Relaxed point defects in Hg2BeTe3 (Cc)

Each is one defect in a periodic cell, named by the atoms that it adds and removes. Nearby atoms may have rearranged, and its site needn't be the most stable one. Unless it was free, the lattice is the bulk crystal's, which may come from another functional.

One Te vacancy (Be8Hg16Te23, charge +2), relaxed in r2SCAN+rVV10:
47
Lattice="-6.1757 6.6378 7.14 -6.1757 -6.6378 7.14 8.9497 6.6378 7.1346" pbc="T T T"
Hg -1.138 -1.223 3.622
Te -2.633 1.043 4.333
Te 1.414 2.976 4.312
Hg -2.059 1.571 6.987
Hg 1.363 3.231 7.162
Be -2.4 5.626 7.164
Be 5.264 5.645 7.172
Te 4.049 3.667 7.929
Te -0.062 5.535 7.875
Te 7.557 5.513 7.943
Te -3.573 3.644 7.951
Te 0.281 0.824 8.222
Te -3.618 7.49 8.234
Te 4.007 7.462 8.234
Be -7.343 0.987 10.7
Be 0.231 1.028 10.706
Hg 3.862 3.413 10.726
Hg 0.129 5.451 10.692
Be -3.502 7.657 10.694
Be 3.992 7.664 10.71
Hg -7.5 -3.178 10.815
Hg -3.544 3.482 10.777
Hg 0.149 10.055 10.811
Hg -3.597 -1.198 11.25
Te -5.005 1.151 11.388
Te 2.533 1.103 11.46
Te -8.526 3.008 11.457
Te -0.901 3.004 11.53
Te -1.229 7.755 11.486
Te 2.858 9.656 11.476
Te -8.558 -0.825 11.82
Te -0.904 -0.845 11.835
Te -4.725 5.808 11.772
Te 2.797 5.786 11.756
Be 2.234 5.658 14.057
Hg -8.208 2.742 14.188
Be -4.696 5.647 14.215
Hg 2.701 9.837 14.249
Hg -4.784 1.183 14.268
Hg 2.705 1.183 14.263
Hg -1.098 7.835 14.33
Hg -1.055 3.168 14.354
Te -2.42 5.505 15.045
Te 1.672 3.635 15.116
Te -5.823 3.676 15.112
Te 1.583 7.518 15.353
Hg -2.208 5.462 17.879

One Te vacancy (Be8Hg16Te23, charge -2), relaxed in r2SCAN+rVV10:
47
Lattice="-6.1757 6.6378 7.14 -6.1757 -6.6378 7.14 8.9497 6.6378 7.1346" pbc="T T T"
Hg -1.468 -1.115 3.696
Hg 0.736 2.394 3.69
Te -2.538 1.38 4.266
Hg 1.347 3.433 6.83
Be -2.334 5.622 6.995
Be 5.242 5.696 7.046
Hg -2.541 1.02 7.065
Hg -2.606 -3.332 7.217
Be -6.107 -1.041 7.217
Hg -6.199 3.225 7.171
Te -3.477 3.605 7.885
Te 4.021 3.696 7.868
Te 7.505 5.544 7.915
Te 0.252 1.031 8.016
Te -0.082 5.611 7.974
Te -3.609 7.421 8.076
Te 3.973 7.512 8.2
Te -3.894 -1.116 8.257
Be -3.679 7.421 10.529
Be 0.227 1.08 10.601
Be -7.396 0.981 10.749
Hg -3.586 3.408 10.716
Hg 3.834 3.481 10.719
Be 4.069 7.694 10.727
Hg 0.086 5.624 10.865
Te -5.04 1.117 11.376
Te 2.538 1.085 11.396
Te -1.452 7.92 11.45
Te -8.592 2.987 11.519
Te -0.876 3.064 11.539
Te 2.785 9.682 11.457
Hg -4.231 -1.68 11.636
Te -8.332 -1.094 11.694
Te -1.123 -0.713 11.708
Te -4.83 5.678 11.745
Te 2.808 5.856 11.835
Hg -4.872 1.26 14.193
Hg 2.624 1.281 14.239
Be -4.749 5.684 14.234
Hg -1.091 7.819 14.344
Hg -0.865 3.194 14.425
Te -5.982 3.71 15.024
Te -2.442 5.487 15.05
Te 1.74 3.663 15.365
Te 1.574 7.517 15.352
Hg -6.113 3.605 17.862
Hg -2.018 5.447 17.951

One Te vacancy (Be8Hg16Te23, charge +1, atomic moments summing to 0.6 μB), relaxed in r2SCAN+rVV10:
47
Lattice="-6.1757 6.6378 7.14 -6.1757 -6.6378 7.14 8.9497 6.6378 7.1346" pbc="T T T"
Hg -1.204 -1.057 3.603
Hg -1.38 3.372 3.798
Te 1.433 3.024 4.29
Te -2.722 1.06 4.565
Hg 1.253 3.201 7.147
Be -2.379 5.622 7.147
Be 5.24 5.649 7.15
Hg -6.036 3.311 7.178
Hg -2.705 0.465 7.551
Te -3.346 3.484 7.827
Te 3.992 3.678 7.902
Te 7.541 5.537 7.919
Te -0.03 5.589 7.852
Te 0.198 0.827 8.199
Te -3.608 7.484 8.231
Te 4.041 7.516 8.22
Hg -3.565 3.591 10.59
Be -7.322 1.017 10.684
Be 0.266 1.041 10.66
Hg 3.908 3.428 10.709
Hg 0.128 5.44 10.669
Be -3.511 7.676 10.7
Be 4.015 7.676 10.703
Hg 0.164 10.046 10.808
Hg -3.581 -1.154 11.064
Te -4.972 1.202 11.343
Te 2.556 1.119 11.45
Te -8.488 3.07 11.446
Te -0.923 3.005 11.504
Te -1.229 7.749 11.488
Te 2.861 9.672 11.496
Te -8.54 -0.803 11.798
Te -0.896 -0.833 11.798
Te -4.74 5.829 11.776
Te 2.795 5.792 11.756
Be 2.286 5.7 14.08
Hg -4.724 1.208 14.197
Hg -8.246 2.807 14.202
Be -4.693 5.691 14.246
Hg 2.709 1.223 14.253
Hg -0.965 3.215 14.317
Hg -1.046 7.882 14.339
Te -2.391 5.534 15.025
Te -5.807 3.68 15.109
Te 1.725 3.685 15.18
Te 1.632 7.602 15.333
Hg -2.194 5.462 17.849

One Te vacancy (Be8Hg16Te23, charge -1, atomic moments summing to 0.6 μB), relaxed in r2SCAN+rVV10:
47
Lattice="-6.1757 6.6378 7.14 -6.1757 -6.6378 7.14 8.9497 6.6378 7.1346" pbc="T T T"
Hg -1.469 -1.108 3.703
Hg 0.688 2.541 3.728
Te -2.514 1.398 4.273
Hg 1.358 3.426 6.808
Be -2.356 5.632 7.037
Hg -2.517 1.02 7.066
Be 5.227 5.669 7.054
Hg -2.599 -3.33 7.214
Be -6.114 -1.053 7.217
Te 4.01 3.665 7.842
Te -3.494 3.598 7.863
Te 7.491 5.527 7.922
Te -0.078 5.595 7.93
Te 0.247 1.029 8.017
Te -3.641 7.461 8.118
Te -3.895 -1.111 8.242
Te 3.982 7.506 8.197
Be 0.193 1.075 10.588
Be -3.675 7.464 10.576
Hg -3.562 3.43 10.664
Hg 3.812 3.451 10.72
Be 4.084 7.686 10.706
Be -7.411 0.978 10.765
Hg 0.121 5.59 10.831
Te -5.063 1.141 11.422
Te 2.502 1.058 11.395
Te -1.422 7.889 11.44
Hg -4.097 -1.587 11.531
Te -8.608 2.998 11.52
Te -0.885 3.059 11.543
Te 2.806 9.669 11.462
Te -8.349 -1.084 11.723
Te -1.112 -0.774 11.716
Te -4.838 5.699 11.753
Te 2.816 5.846 11.825
Hg -4.851 1.276 14.244
Hg 2.596 1.264 14.231
Be -4.754 5.682 14.238
Hg -1.066 7.793 14.336
Hg 2.724 9.855 14.305
Hg -0.882 3.206 14.429
Te -5.991 3.712 15.026
Te -2.449 5.487 15.057
Te 1.74 3.651 15.369
Te 1.575 7.507 15.362
Hg -6.074 3.552 17.861
Hg -2.021 5.444 17.946

One Te vacancy (Be8Hg16Te23, charge -3, atomic moments summing to 0.6 μB), relaxed in r2SCAN+rVV10:
47
Lattice="-6.1757 6.6378 7.14 -6.1757 -6.6378 7.14 8.9497 6.6378 7.1346" pbc="T T T"
Hg -1.464 -1.109 3.706
Hg 0.726 2.359 3.667
Te -2.511 1.411 4.234
Hg 1.265 3.221 6.512
Hg -2.461 1.055 7.037
Be -2.293 5.619 7.008
Be 5.244 5.676 7.113
Be -6.123 -1.026 7.176
Hg -6.17 3.223 7.177
Hg -2.585 -3.331 7.252
Te -3.458 3.612 7.904
Te 3.931 3.744 7.88
Te -0.042 5.51 7.947
Te 7.525 5.546 7.932
Te -3.573 7.41 8.083
Te -3.89 -1.062 8.153
Te 0.213 0.932 8.182
Te 3.981 7.533 8.219
Be -3.674 7.429 10.534
Be 0.203 1.021 10.682
Hg 3.856 3.491 10.7
Be 4.074 7.721 10.729
Be -7.358 0.995 10.754
Hg -3.624 3.458 10.763
Hg 0.081 5.637 10.796
Hg -4.289 -1.698 11.364
Te -5.004 1.132 11.377
Te 2.541 1.101 11.432
Te -8.573 2.988 11.539
Te -0.885 3.076 11.534
Te -1.454 7.916 11.476
Te 2.788 9.704 11.46
Te -8.318 -1.075 11.697
Te -1.14 -0.726 11.792
Te -4.843 5.734 11.799
Te 2.802 5.876 11.812
Hg -4.904 1.186 14.208
Hg 2.656 1.295 14.277
Be -4.769 5.676 14.311
Hg -0.864 3.204 14.394
Hg -1.138 7.901 14.396
Te -5.956 3.656 15.054
Te -2.435 5.504 15.061
Te 1.73 3.691 15.354
Te 1.566 7.527 15.354
Hg -6.139 3.617 17.893
Hg -2.01 5.482 17.958

One Hg vacancy (Be8Hg15Te24, charge -2), loosely relaxed in r2SCAN+rVV10:
47
Lattice="-6.1757 6.6378 7.14 -6.1757 -6.6378 7.14 8.9497 6.6378 7.1346" pbc="T T T"
Hg -1.268 -1.175 3.367
Te -2.591 1.15 4.318
Te 1.438 2.961 4.322
Hg 1.422 3.188 7.137
Be -6.169 -1.076 7.171
Hg -2.439 1.178 7.174
Be 5.324 5.65 7.161
Be -2.327 5.661 7.18
Te 7.665 5.827 7.75
Te -3.812 -1.15 7.894
Te -3.547 3.636 7.9
Te -0.004 5.491 7.918
Te 4.11 3.662 7.957
Te 0.245 0.849 8.204
Te -3.708 7.392 8.194
Te 4.035 7.514 8.216
Hg -7.466 -3.113 10.529
Be -3.499 7.616 10.636
Hg -3.618 -1.221 10.75
Be -7.333 1.018 10.725
Be 0.294 1.017 10.691
Hg -3.629 3.472 10.724
Be 4.042 7.648 10.709
Hg 3.856 3.297 10.787
Hg 0.193 5.444 10.786
Te -5.005 1.12 11.483
Te -8.48 3.041 11.488
Te -0.947 2.989 11.511
Te -1.217 7.766 11.493
Te 2.889 9.649 11.537
Te -8.543 -0.844 11.799
Te -0.974 -0.848 11.778
Te 2.456 1.147 11.762
Te -4.783 5.803 11.766
Te 2.843 5.777 11.796
Hg -4.794 1.192 14.346
Hg -8.704 3.043 14.35
Be -4.723 5.617 14.251
Hg -0.819 3.223 14.401
Hg -1.026 7.801 14.357
Hg 2.555 9.962 14.404
Te 1.895 3.368 14.929
Te -5.951 3.644 15.048
Te -2.419 5.472 15.075
Te 1.633 7.479 15.373
Hg -5.965 3.45 17.889
Hg -2.352 5.592 17.957

One Be vacancy (Be7Hg16Te24, charge -2), relaxed in r2SCAN+rVV10:
47
Lattice="-6.1757 6.6378 7.14 -6.1757 -6.6378 7.14 8.9497 6.6378 7.1346" pbc="T T T"
Hg -1.267 -1.188 3.611
Te 1.443 3.016 4.325
Te -2.644 1.128 4.358
Hg 1.349 3.205 7.136
Be -2.378 5.635 7.12
Be 5.243 5.62 7.112
Hg -2.446 -3.351 7.271
Hg -2.451 1.075 7.277
Hg -6.268 3.059 7.265
Te -3.945 -1.137 7.877
Te -3.522 3.613 7.908
Te 4.047 3.635 7.889
Te -0.065 5.515 7.885
Te 7.55 5.483 7.884
Te 0.25 0.855 8.215
Te -3.574 7.493 8.217
Te 4.019 7.488 8.152
Hg -7.474 -3.231 10.604
Hg -3.526 -1.196 10.621
Be 4.011 7.612 10.617
Be -7.372 1.036 10.688
Be 0.275 1.045 10.701
Hg -3.613 3.433 10.743
Hg 3.907 3.546 10.739
Hg 0.315 5.491 10.726
Be -3.536 7.652 10.703
Te -5.02 1.101 11.443
Te 2.564 1.171 11.51
Te -0.903 3.045 11.49
Te -1.241 7.728 11.521
Te 2.867 9.614 11.518
Te -8.519 3.001 11.555
Te -8.55 -0.863 11.783
Te -0.931 -0.839 11.769
Te -4.767 5.785 11.781
Te 2.843 5.863 11.795
Hg -4.804 1.162 14.269
Be -4.721 5.623 14.272
Hg 2.618 1.28 14.448
Hg -0.887 3.17 14.376
Hg -0.932 7.815 14.426
Te 1.717 3.821 15
Te -2.424 5.492 15.035
Te -5.881 3.616 15.074
Te 1.625 7.361 15.4
Hg -6.011 3.397 17.914
Hg -2.279 5.469 17.899

One interstitial Te atom (Be8Hg16Te25, charge -2), loosely relaxed in r2SCAN+rVV10:
49
Lattice="-6.1757 6.6378 7.14 -6.1757 -6.6378 7.14 8.9497 6.6378 7.1346" pbc="T T T"
Hg -1.101 -1.26 3.906
Te 1.428 3.086 4.064
Te -2.667 1.072 4.317
Hg 1.461 3.495 6.774
Hg -2.774 1.207 7.091
Be -2.355 5.642 7.09
Hg -6.016 -5.501 7.213
Te -4.221 -1.3 7.363
Be 5.472 5.636 7.547
Te -0.057 5.584 7.788
Te -3.606 3.728 7.916
Te 4.14 3.7 7.979
Te 1.287 1.192 8.239
Te 7.735 5.544 8.239
Te 3.905 7.39 8.311
Te -3.425 7.508 8.265
Te -1.428 -0.022 9.138
Hg -3.586 -1.172 10.312
Hg -0.015 5.424 10.581
Be 0.108 0.942 10.729
Be -7.331 1.006 10.678
Hg -3.684 3.352 10.734
Be 3.937 7.627 10.731
Be -3.524 7.659 10.729
Hg -7.557 -3.196 10.769
Hg 3.865 3.393 10.765
Hg 0.015 10.235 11.035
Te -5.058 1.041 11.469
Te -8.528 2.945 11.528
Te -0.987 2.987 11.519
Te -1.256 7.778 11.523
Te 2.807 9.634 11.505
Te 2.506 1.121 11.606
Te 2.566 5.77 11.617
Te -8.605 -0.821 11.77
Te -4.64 5.781 11.864
Te -0.795 -0.767 12.343
Be 2.458 5.51 14.039
Hg -4.913 1.416 14.325
Hg -1.016 2.951 14.339
Be -4.507 5.726 14.314
Hg 2.623 9.832 14.306
Hg -8.517 3.25 14.376
Hg -1.074 7.836 14.409
Te -2.232 5.352 15.049
Te 1.588 3.512 15.067
Te -5.883 3.828 15.229
Te 1.584 7.437 15.33
Hg -2.312 5.486 17.876

One interstitial Te atom (Be8Hg16Te25, charge -1, atomic moments summing to 0.6 μB), loosely relaxed in r2SCAN+rVV10:
49
Lattice="-6.1757 6.6378 7.14 -6.1757 -6.6378 7.14 8.9497 6.6378 7.1346" pbc="T T T"
Hg -1.18 -1.236 3.872
Te 1.509 3.134 3.994
Te -2.647 1.116 4.314
Hg 1.35 3.49 6.682
Hg -2.942 1.281 7.079
Be -2.355 5.644 7.087
Hg -6.046 -5.521 7.186
Be 5.326 5.598 7.527
Te -4.113 -1.23 7.625
Te -3.686 3.786 7.915
Te -0.083 5.516 7.878
Te 1.408 1.081 8.009
Te 4.036 3.65 8.012
Te 7.608 5.576 8.186
Te -3.442 7.519 8.217
Te 3.846 7.384 8.322
Te -1.106 0.276 9.003
Hg -3.332 -1.03 10.481
Be -7.343 0.995 10.689
Hg -3.684 3.339 10.703
Hg 0.074 5.428 10.706
Be 3.963 7.629 10.742
Be -3.536 7.653 10.689
Hg -7.466 -3.172 10.768
Hg 3.81 3.355 10.791
Be -0.03 0.942 11.071
Te -5.06 1.048 11.48
Te -8.565 2.949 11.508
Te -1.257 7.776 11.497
Te 2.816 9.635 11.526
Te 2.404 1.067 11.578
Te -1.041 3.044 11.648
Te 2.679 5.764 11.724
Te -8.605 -0.833 11.768
Te -4.676 5.752 11.751
Te -0.928 -0.935 12.291
Be 2.565 5.546 14.147
Be -4.417 5.591 14.148
Hg -4.976 1.315 14.321
Hg -8.53 3.264 14.328
Hg 2.53 9.877 14.32
Hg -1.05 7.852 14.375
Hg -0.976 2.912 14.455
Te -2.18 5.341 15.032
Te 1.642 3.517 15.065
Te -5.862 3.796 15.137
Te 1.584 7.458 15.35
Hg -2.318 5.477 17.849
Hg -6.075 3.523 17.999

One interstitial Hg atom (Be8Hg17Te24, charge +2), loosely relaxed in r2SCAN+rVV10:
49
Lattice="-6.1757 6.6378 7.14 -6.1757 -6.6378 7.14 8.9497 6.6378 7.1346" pbc="T T T"
Hg -1.162 -1.229 3.654
Te 1.24 2.994 4.105
Te -2.631 1.072 4.323
Hg 2.507 3.34 6.379
Hg -2.766 1.209 7.12
Hg -6.207 -5.416 7.245
Be -6.138 -1.003 7.197
Hg -6.217 3.204 7.188
Be 5.321 5.622 7.223
Be -2.363 5.732 7.156
Te -3.837 -1.188 7.91
Hg 0.09 3.105 7.994
Te -3.525 3.733 7.953
Te 7.612 5.533 7.962
Te -0.069 5.781 8.004
Te -3.576 7.525 8.235
Te -0.004 0.466 8.328
Te 4.316 3.643 8.251
Te 4.08 7.477 8.254
Hg -7.85 -3.095 10.747
Hg -3.601 -1.158 10.722
Be -7.336 1.055 10.734
Be 4.015 7.64 10.72
Be -3.568 7.657 10.686
Be 0.177 0.9 10.793
Hg -3.579 3.478 10.777
Hg 0.081 5.54 10.934
Hg 3.768 3.42 11.147
Te -5.007 1.153 11.438
Te 2.47 1.041 11.541
Te -8.55 3.024 11.522
Te -0.916 2.982 11.518
Te 2.854 9.622 11.526
Te -1.312 7.847 11.579
Te -8.61 -0.718 11.84
Te -4.74 5.796 11.804
Te -1.018 -0.918 11.906
Te 2.748 5.867 11.863
Hg -4.559 1.266 14.177
Be -4.671 5.59 14.248
Hg -8.537 3.173 14.329
Hg -1.022 3.189 14.323
Hg -0.93 7.765 14.429
Te -5.863 3.584 15.097
Te 1.635 3.657 15.116
Te -2.406 5.504 15.065
Te 1.679 7.502 15.416
Hg -5.997 3.439 17.922
Hg -2.272 5.435 17.887

One interstitial Hg atom (Be8Hg17Te24, charge +1, atomic moments summing to 0.6 μB), relaxed in r2SCAN+rVV10:
49
Lattice="-6.1757 6.6378 7.14 -6.1757 -6.6378 7.14 8.9497 6.6378 7.1346" pbc="T T T"
Hg -1.195 -1.228 3.661
Te 1.311 3.024 4.011
Te -2.635 1.092 4.324
Hg 2.478 3.224 6.456
Hg -2.713 1.229 7.13
Be -2.399 5.727 7.13
Be -6.138 -1.018 7.161
Hg -6.226 3.241 7.222
Be 5.367 5.671 7.224
Hg -6.184 -5.331 7.275
Te -3.838 -1.186 7.867
Te -3.538 3.728 7.956
Te 7.644 5.606 7.963
Hg 0.294 3.062 8.077
Te -0.189 5.785 8.063
Te 4.514 3.633 8.185
Te -3.568 7.54 8.204
Te 4.059 7.467 8.257
Te -0.136 0.376 8.388
Hg -3.556 -1.143 10.69
Be -7.324 1.04 10.73
Be -3.576 7.654 10.656
Be 4.008 7.65 10.721
Hg -7.719 -3.115 10.757
Be 0.162 0.908 10.789
Hg -3.633 3.491 10.782
Hg 0.061 5.535 10.95
Hg 3.798 3.437 10.958
Te -5.003 1.132 11.452
Te 2.452 1.109 11.538
Te -8.536 3.003 11.536
Te -0.956 2.986 11.52
Te 2.843 9.627 11.542
Te -1.329 7.846 11.584
Te -8.608 -0.746 11.815
Te -4.767 5.824 11.818
Te 2.75 5.845 11.827
Te -0.999 -0.906 11.924
Hg -4.634 1.138 14.222
Hg -8.483 3.194 14.342
Hg -1.12 3.212 14.327
Be -4.744 5.604 14.28
Hg -0.896 7.693 14.416
Te -5.811 3.536 15.097
Te 1.557 3.701 15.084
Te -2.474 5.532 15.103
Te 1.713 7.499 15.402
Hg -6.011 3.438 17.924
Hg -2.314 5.472 17.948

One interstitial Be atom (Be9Hg16Te24, charge +2), relaxed in r2SCAN+rVV10:
49
Lattice="-6.1757 6.6378 7.14 -6.1757 -6.6378 7.14 8.9497 6.6378 7.1346" pbc="T T T"
Hg -1.18 -1.116 3.662
Te -2.576 1.166 4.377
Te 1.435 2.947 4.361
Be -6.056 -1.018 7.093
Be -2.312 5.658 7.121
Be 5.295 5.667 7.132
Hg -2.365 1.229 7.195
Hg 1.398 3.184 7.187
Hg -6.175 3.264 7.151
Te -3.48 3.665 7.923
Te 0.007 5.52 7.861
Te -3.744 -1.137 7.955
Te 4.067 3.743 7.978
Te 7.563 5.524 7.953
Te 0.258 0.846 8.204
Te -3.599 7.449 8.216
Te 4.15 7.551 8.235
Be -5.169 0.366 9.157
Hg -7.434 -3.145 10.731
Be -7.31 1.026 10.713
Be 0.295 1.047 10.657
Hg -3.529 3.581 10.737
Hg 0.249 5.43 10.72
Be -3.486 7.658 10.67
Be 4.096 7.674 10.711
Hg 3.957 3.474 10.814
Hg -3.472 -1.321 11.039
Te -4.943 1.144 11.412
Te -1.173 7.765 11.366
Te 2.579 1.151 11.454
Te -8.451 3.05 11.475
Te -0.887 3.013 11.478
Te 2.895 9.655 11.493
Te -8.503 -0.807 11.798
Te -0.866 -0.799 11.806
Te -4.717 5.84 11.796
Te 2.855 5.841 11.775
Hg -1.504 7.906 14.122
Hg 2.717 1.182 14.273
Hg -8.362 2.877 14.253
Hg -0.942 3.264 14.272
Be -4.659 5.673 14.252
Hg -4.716 1.195 14.719
Te -5.845 3.694 15.073
Te 1.727 3.654 15.063
Te -2.384 5.504 15.094
Te 1.616 7.492 15.326
Hg -5.96 3.483 17.927
Hg -2.189 5.484 17.961

One interstitial Be atom (Be9Hg16Te24, charge +1, atomic moments summing to 0.6 μB), relaxed in r2SCAN+rVV10:
49
Lattice="-6.1757 6.6378 7.14 -6.1757 -6.6378 7.14 8.9497 6.6378 7.1346" pbc="T T T"
Hg -1.185 -1.23 3.648
Te -2.536 1.123 4.325
Te 1.442 2.954 4.328
Be -6.105 -0.975 7.084
Hg -2.249 1.278 7.119
Hg 1.382 3.176 7.141
Hg -6.146 3.262 7.139
Be 5.301 5.639 7.113
Be -2.32 5.665 7.11
Te -3.455 3.647 7.912
Te -0.009 5.506 7.864
Te 7.565 5.514 7.939
Te -3.815 -0.97 7.952
Te 4.027 3.759 7.952
Te 0.313 0.823 8.201
Te -3.605 7.406 8.228
Te 4.179 7.508 8.236
Be -5.211 0.478 9.222
Hg -7.429 -3.148 10.716
Be -7.341 1.045 10.73
Be 0.304 1.03 10.663
Hg -3.522 3.556 10.738
Hg 0.183 5.477 10.726
Be -3.505 7.627 10.667
Be 4.11 7.646 10.718
Hg 4.002 3.487 10.781
Hg -3.476 -1.286 10.953
Te 2.59 1.161 11.446
Te -1.211 7.789 11.43
Te -4.981 1.168 11.485
Te -0.872 3.003 11.477
Te 2.893 9.621 11.481
Te -8.479 3.001 11.574
Te -8.525 -0.822 11.783
Te -0.853 -0.838 11.779
Te -4.721 5.819 11.797
Te 2.827 5.828 11.759
Hg 2.76 1.171 14.273
Hg -0.934 3.228 14.291
Be -4.615 5.645 14.251
Hg -1.315 7.893 14.278
Hg -8.552 3.147 14.508
Hg -4.688 1.161 14.71
Te -5.802 3.662 15.003
Te 1.739 3.654 15.046
Te -2.377 5.479 15.082
Te 1.583 7.521 15.322
Hg -5.965 3.442 17.824
Hg -2.227 5.465 17.938

Te in place of one Hg atom (Be8Hg15Te25, charge +2), relaxed in r2SCAN+rVV10:
48
Lattice="-6.1757 6.6378 7.14 -6.1757 -6.6378 7.14 8.9497 6.6378 7.1346" pbc="T T T"
Hg -1.182 3.389 3.67
Hg -1.205 -1.16 3.812
Te -2.661 1.131 4.337
Te 1.491 2.977 4.363
Be -6.078 -1.011 7.099
Hg -6.085 3.139 7.12
Be -2.264 5.572 7.106
Be 5.158 5.693 7.062
Hg -2.443 1.159 7.178
Hg 1.379 3.183 7.186
Te -3.807 -1.157 7.91
Te -3.478 3.635 7.942
Te 4.111 3.662 7.93
Te 0.006 5.479 7.931
Te 7.442 5.485 7.936
Te 0.216 0.843 8.195
Te 3.943 7.46 8.225
Te -3.293 7.453 8.302
Be -7.294 0.993 10.673
Be 0.133 1.004 10.653
Be 3.993 7.649 10.69
Hg -3.679 -1.179 10.754
Hg -3.656 3.437 10.764
Hg 3.994 3.562 10.754
Hg 0.135 5.46 10.772
Be -3.487 7.628 10.759
Te 2.51 1.123 11.259
Te -5.028 1.13 11.49
Te -8.484 2.976 11.478
Te -0.952 3.011 11.489
Te -1.203 7.779 11.503
Te 2.794 9.638 11.465
Te -8.492 -0.863 11.769
Te -1.029 -0.821 11.763
Te -4.72 5.792 11.816
Te 2.775 5.811 11.785
Te 2.785 1.147 14.165
Hg -4.871 1.179 14.323
Hg -8.546 3.22 14.297
Hg -1.274 3.164 14.261
Be -4.716 5.643 14.288
Hg -0.978 7.848 14.311
Te 1.534 3.65 15.028
Te -5.879 3.654 15.069
Te -2.401 5.569 15.076
Te 1.639 7.469 15.345
Hg -6.089 3.491 17.868
Hg -2.133 5.364 17.896

Te in place of one Hg atom (Be8Hg15Te25, charge +1, atomic moments summing to 0.6 μB), relaxed in r2SCAN+rVV10:
48
Lattice="-6.1757 6.6378 7.14 -6.1757 -6.6378 7.14 8.9497 6.6378 7.1346" pbc="T T T"
Hg -1.215 -1.209 3.566
Hg -1.218 3.386 3.67
Te -2.642 1.087 4.313
Te 1.471 2.966 4.367
Te -5.872 -5.014 6.86
Be -6.119 -0.97 7.135
Hg -2.473 1.121 7.138
Be -2.273 5.548 7.141
Be 5.236 5.636 7.098
Hg 1.388 3.139 7.195
Hg -6.181 3.263 7.157
Te -3.832 -1.184 7.918
Te -3.496 3.596 7.924
Te 4.096 3.636 7.898
Te 0.01 5.447 7.929
Te 7.541 5.577 7.855
Te 0.17 0.817 8.182
Te 3.964 7.417 8.227
Te -3.313 7.407 8.368
Be 0.096 0.978 10.643
Be -7.315 1.012 10.714
Hg -3.659 3.448 10.741
Hg 3.976 3.538 10.71
Be 4.006 7.633 10.692
Hg -3.676 -1.191 10.761
Hg 0.143 5.453 10.767
Be -3.488 7.6 10.815
Te 2.464 1.131 11.199
Te -5.027 1.127 11.496
Te -8.502 2.987 11.525
Te -0.965 3 11.493
Te -1.196 7.762 11.549
Te 2.817 9.613 11.491
Te -8.51 -0.865 11.793
Te -1.031 -0.855 11.776
Te -4.767 5.773 11.816
Te 2.781 5.801 11.798
Hg -4.848 1.147 14.332
Hg -1.313 3.145 14.271
Be -4.731 5.631 14.284
Hg -8.537 3.166 14.364
Hg -0.932 7.823 14.356
Te 1.489 3.736 15.04
Te -5.855 3.629 15.086
Te -2.417 5.56 15.082
Te 1.671 7.532 15.38
Hg -6.056 3.463 17.887
Hg -2.178 5.381 17.926

Te in place of one Be atom (Be7Hg16Te25, charge +2), relaxed in r2SCAN+rVV10:
48
Lattice="-6.1757 6.6378 7.14 -6.1757 -6.6378 7.14 8.9497 6.6378 7.1346" pbc="T T T"
Hg -1.179 -1.152 3.648
Hg -1.245 3.458 3.9
Te -2.656 1.095 4.374
Te 1.46 2.969 4.381
Hg -6.118 -5.552 7.085
Te -6.038 -0.939 7.149
Be -2.383 5.618 7.101
Be 5.288 5.663 7.129
Hg -2.339 1.255 7.183
Hg -6.171 3.227 7.15
Hg 1.332 3.188 7.212
Te 4.05 3.685 7.835
Te -0.069 5.524 7.79
Te -3.52 3.632 7.944
Te 7.552 5.514 7.951
Te -3.37 -1.19 8.179
Te 0.269 0.829 8.217
Te -3.575 7.44 8.229
Te 4.073 7.532 8.153
Hg 4.035 3.315 10.611
Hg -0.02 5.444 10.576
Be 4.052 7.69 10.593
Be 0.252 1.005 10.677
Be -3.544 7.634 10.687
Hg -3.656 3.473 10.762
Be -7.336 1.064 10.857
Hg -3.604 -1.184 11.086
Te 2.75 5.733 11.226
Te 2.55 1.138 11.446
Te -0.941 2.994 11.415
Te -1.233 7.783 11.384
Te -5.015 1.15 11.488
Te 2.831 9.59 11.499
Te -8.491 3.061 11.591
Te -8.6 -0.803 11.802
Te -0.916 -0.821 11.82
Te -4.741 5.81 11.799
Hg -1.156 3.252 14.155
Hg -1.308 7.82 14.163
Hg -4.753 1.161 14.329
Be -4.712 5.629 14.256
Hg -8.434 3.006 14.379
Te -5.812 3.622 15.089
Te -2.441 5.503 15.094
Te 1.538 3.409 15.244
Te 1.319 7.784 15.555
Hg -6.019 3.489 17.9
Hg -2.276 5.417 17.948

Te in place of one Be atom (Be7Hg16Te25, charge +1, atomic moments summing to 0.6 μB), relaxed in r2SCAN+rVV10:
48
Lattice="-6.1757 6.6378 7.14 -6.1757 -6.6378 7.14 8.9497 6.6378 7.1346" pbc="T T T"
Hg -1.237 -1.147 3.638
Te 1.37 2.934 4.34
Te -2.701 1.075 4.432
Te -5.626 -0.243 6.891
Hg 1.352 3.248 7.138
Be -2.405 5.58 7.126
Be 5.284 5.655 7.109
Hg -6.285 -5.351 7.292
Hg -2.193 1.276 7.289
Te -0.081 5.533 7.834
Te 4.045 3.697 7.87
Te 7.538 5.553 7.944
Te -3.55 3.588 7.951
Te -3.251 -1.241 8.099
Te 4.096 7.539 8.121
Te 0.399 0.862 8.24
Te -3.644 7.377 8.253
Hg -0.105 5.393 10.634
Be 4.029 7.653 10.559
Be 0.265 1.005 10.691
Hg 4.01 3.242 10.653
Be -3.555 7.625 10.708
Hg -7.556 -3.26 10.754
Be -7.371 1.009 10.838
Hg -3.693 3.446 10.777
Hg -3.642 -1.26 10.958
Te 2.735 5.71 11.252
Te -1.254 7.776 11.43
Te -5.037 1.091 11.451
Te -0.987 2.941 11.481
Te 2.833 9.585 11.502
Te 2.523 1.109 11.566
Te -8.482 3.029 11.588
Te -8.583 -0.871 11.822
Te -0.949 -0.848 11.791
Te -4.775 5.79 11.809
Hg -1.404 7.784 14.228
Hg -4.704 1.132 14.283
Hg -0.885 3.239 14.287
Be -4.719 5.586 14.265
Hg 2.697 9.867 14.324
Hg -8.43 2.868 14.375
Te -5.817 3.569 15.083
Te 1.702 3.756 15.124
Te -2.458 5.417 15.102
Te 1.241 7.737 15.543
Hg -6.008 3.464 17.899
Hg -2.276 5.445 17.97
